Relaxed structures: Pm-3m Pd3Sn(111) on P63/mmc Ru(0001)

3 cells of Pd3Sn(111) on 13 of Ru(0001), with [11-2] along [7-5-20]; the film is strained by −0.5% and −0.5% in the plane and +0.6% along its normal. The learned potential PET-MAD placed the film on the substrate, for up to three pairs of terminations. DFT then relaxed up to 6 Å on each side of the interface, with the rest of the substrate held and the rest of the film rigid, and the same atoms of each slab alone.

The interface (45 Pd, 78 Ru and 15 Sn atoms), relaxed in r2SCAN+rVV10:
138
Lattice="-2.6992 9.3502 0 -6.7479 -7.0126 0 0 0 35.84" pbc="T T F"
Ru -6.747 -5.455 6.819
Ru -5.397 -3.118 6.819
Ru -6.747 -0.78 6.819
Ru -4.048 -0.78 6.819
Ru -1.349 -0.78 6.819
Ru -8.097 1.557 6.819
Ru -5.397 1.557 6.819
Ru -2.698 1.557 6.819
Ru -6.747 3.895 6.819
Ru -4.048 3.895 6.819
Ru -1.349 3.895 6.819
Ru -5.397 6.232 6.819
Ru -2.698 6.232 6.819
Ru -6.748 -3.896 8.872
Ru -4.049 -3.896 8.872
Ru -8.097 -1.558 8.872
Ru -5.398 -1.558 8.872
Ru -2.699 -1.558 8.872
Ru -6.748 0.78 8.872
Ru -4.049 0.78 8.872
Ru -1.349 0.78 8.872
Ru -8.097 3.117 8.872
Ru -5.398 3.117 8.872
Ru -2.699 3.117 8.872
Ru -4.049 5.455 8.872
Ru -2.699 7.792 8.872
Ru -6.749 -5.455 11.023
Ru -5.399 -3.118 11.023
Ru -6.749 -0.78 11.023
Ru -4.049 -0.78 11.023
Ru -1.35 -0.78 11.023
Ru -8.098 1.557 11.023
Ru -5.399 1.557 11.023
Ru -2.7 1.557 11.023
Ru -6.749 3.895 11.023
Ru -4.049 3.895 11.023
Ru -1.35 3.895 11.023
Ru -5.399 6.232 11.023
Ru -2.7 6.232 11.023
Ru -6.743 -3.886 13.175
Ru -4.041 -3.885 13.175
Ru -8.096 -1.551 13.176
Ru -5.398 -1.548 13.167
Ru -2.703 -1.546 13.174
Ru -6.748 0.784 13.176
Ru -4.051 0.792 13.179
Ru -1.346 0.798 13.165
Ru -8.093 3.119 13.163
Ru -5.396 3.124 13.186
Ru -2.696 3.13 13.183
Ru -4.053 5.465 13.186
Ru -2.705 7.801 13.167
Ru -6.73 -5.449 15.282
Ru -5.382 -3.105 15.29
Ru -6.741 -0.795 15.292
Ru -4.065 -0.775 15.291
Ru -1.364 -0.764 15.283
Ru -8.103 1.539 15.285
Ru -5.409 1.548 15.305
Ru -2.703 1.571 15.295
Ru -6.738 3.896 15.295
Ru -4.046 3.896 15.32
Ru -1.336 3.895 15.305
Ru -5.4 6.245 15.306
Ru -2.706 6.226 15.297
Ru -1.34 0.802 17.301
Ru -8.088 3.105 17.303
Ru -2.717 7.798 17.304
Ru -6.683 -3.913 17.368
Ru -4.004 -3.922 17.36
Ru -8.13 -1.567 17.359
Ru -5.394 -1.556 17.366
Ru -2.702 -1.491 17.369
Ru -6.799 0.743 17.374
Ru -4.041 0.827 17.364
Ru -5.385 3.117 17.364
Ru -2.696 3.133 17.366
Ru -4.059 5.444 17.366
Pd -5.049 -3.124 19.681
Pd -6.885 -1.075 19.678
Pd -4.189 -0.509 19.671
Pd -3.626 2.28 19.733
Pd -5.591 4.365 19.723
Pd -2.825 5.023 19.73
Pd -5.647 -5.817 19.825
Pd -1.54 0.304 19.808
Pd -8.892 0.808 19.814
Sn -6.24 1.651 19.833
Sn -0.959 3.08 19.84
Sn -4.837 6.947 19.837
Pd -3.81 -1.987 22.044
Pd -5.786 0.006 22.044
Pd -7.186 -5.459 22.112
Pd -6.519 -2.703 22.055
Sn -8.501 -0.791 22.084
Sn -3.131 0.756 22.082
Pd -7.839 1.953 22.116
Pd -5.148 2.744 22.086
Pd -2.462 3.489 22.088
Sn -7.174 4.687 22.083
Pd -4.457 5.445 22.087
Pd -3.788 8.164 22.114
Pd -6.052 -4.292 24.393
Pd -8.077 -2.344 24.393
Sn -5.378 -1.565 24.393
Pd -2.679 -0.785 24.393
Pd -7.402 0.383 24.393
Pd -4.703 1.163 24.393
Pd -2.004 1.942 24.393
Sn -9.427 2.331 24.393
Pd -6.727 3.111 24.393
Sn -4.028 3.89 24.393
Pd -6.053 5.838 24.393
Pd -3.353 6.617 24.393
Sn -7.623 -3.904 26.708
Pd -4.924 -3.127 26.684
Pd -6.964 -1.174 26.689
Pd -4.252 -0.387 26.687
Pd -1.565 0.384 26.689
Pd -8.972 0.768 26.684
Sn -6.274 1.551 26.708
Pd -3.574 2.327 26.684
Pd -8.3 3.509 26.687
Pd -5.614 4.28 26.689
Pd -2.902 5.067 26.687
Sn -4.924 7.005 26.708
Pd -7.176 -5.461 28.95
Pd -6.505 -2.736 28.945
Pd -3.795 -1.959 28.943
Pd -5.826 -0.006 28.95
Pd -7.843 1.937 28.943
Pd -5.155 2.718 28.945
Pd -2.445 3.495 28.943
Pd -4.477 5.448 28.95
Pd -3.805 8.172 28.945
Sn -8.529 -0.786 29.048
Sn -3.131 0.772 29.048
Sn -7.18 4.668 29.048

The strained slab of Pm-3m Pd3Sn(111) alone (45 Pd and 15 Sn atoms), relaxed in r2SCAN+rVV10:
60
Lattice="-2.6992 9.3502 0 -6.7479 -7.0126 0 0 0 22.4" pbc="T T F"
Sn -7.601 -3.894 6.595
Pd -4.909 -3.108 6.64
Pd -6.931 -1.166 6.625
Pd -4.236 -0.393 6.639
Pd -1.533 0.392 6.625
Pd -8.957 0.788 6.64
Sn -6.252 1.56 6.595
Pd -3.559 2.346 6.64
Pd -8.285 3.503 6.639
Pd -5.582 4.288 6.625
Pd -2.887 5.061 6.639
Sn -4.902 7.014 6.595
Pd -7.16 -5.451 8.906
Pd -6.485 -2.723 8.906
Pd -3.781 -1.946 8.906
Sn -8.504 -0.777 8.886
Pd -5.811 0.003 8.906
Sn -3.106 0.781 8.886
Pd -7.83 1.95 8.906
Pd -5.136 2.731 8.906
Pd -2.432 3.508 8.906
Sn -7.155 4.677 8.886
Pd -4.461 5.457 8.906
Pd -3.786 8.185 8.906
Pd -6.034 -4.283 11.199
Pd -8.058 -2.335 11.199
Sn -5.359 -1.556 11.199
Pd -2.66 -0.777 11.199
Pd -7.383 0.392 11.199
Pd -4.684 1.171 11.199
Pd -1.985 1.951 11.199
Sn -9.408 2.34 11.199
Pd -6.708 3.119 11.199
Sn -4.009 3.898 11.199
Pd -6.034 5.846 11.199
Pd -3.334 6.625 11.199
Sn -7.605 -3.895 13.513
Pd -4.905 -3.119 13.489
Pd -6.945 -1.166 13.495
Pd -4.233 -0.378 13.492
Pd -1.546 0.393 13.495
Pd -8.953 0.777 13.489
Sn -6.255 1.559 13.513
Pd -3.555 2.336 13.489
Pd -8.281 3.518 13.492
Pd -5.595 4.289 13.495
Pd -2.883 5.076 13.492
Sn -4.905 7.014 13.513
Pd -3.776 -1.95 15.748
Pd -7.824 1.946 15.748
Pd -2.426 3.504 15.748
Pd -7.157 -5.452 15.755
Pd -6.486 -2.728 15.751
Pd -5.807 0.002 15.755
Pd -5.136 2.727 15.751
Pd -4.458 5.457 15.755
Pd -3.787 8.181 15.751
Sn -8.51 -0.778 15.853
Sn -3.112 0.781 15.853
Sn -7.161 4.677 15.853
